Relaxed surfaces of MgHfS3 (R-3)

Miller indices refer to the conventional cell with roughly a = 6.4 Å, c = 18.0 Å. A slab's termination, or an adsorbate's site, needn't be the most stable one. Unless it was free, the lattice is the bulk crystal's, which may come from another functional.

A (0001) slab (6 Hf, 6 Mg and 18 S atoms), relaxed in r2SCAN:
30
Lattice="6.4083 0 0 -3.2042 5.5498 0 0 0 31.9428" pbc="T T F"
S 2.222 0.049 8.601
S 5.255 1.9 8.601
S 2.135 3.601 8.601
Mg 0 0 9.755
Hf 0 3.7 9.819
Hf 3.204 1.85 10.01
S 1.025 1.911 11.487
S -2.061 3.707 11.487
S 1.037 5.482 11.487
Mg 0 0 12.876
Mg 0 3.7 13.22
S 2.013 0.049 14.522
S 5.359 1.719 14.522
S 2.24 3.782 14.522
Hf 3.204 1.85 15.784
Hf 0 0 16.159
S 4.253 0.131 17.421
S 1.191 1.801 17.421
S 4.168 3.618 17.421
Mg 0 3.7 18.723
Mg 3.204 1.85 19.067
S -1.037 1.918 20.456
S 2.061 3.693 20.456
S -1.025 5.489 20.456
Hf 0 0 21.933
Hf 0 3.7 22.124
Mg 3.204 1.85 22.188
S 0.982 1.801 23.342
S -2.135 3.799 23.342
S 1.153 5.5 23.342
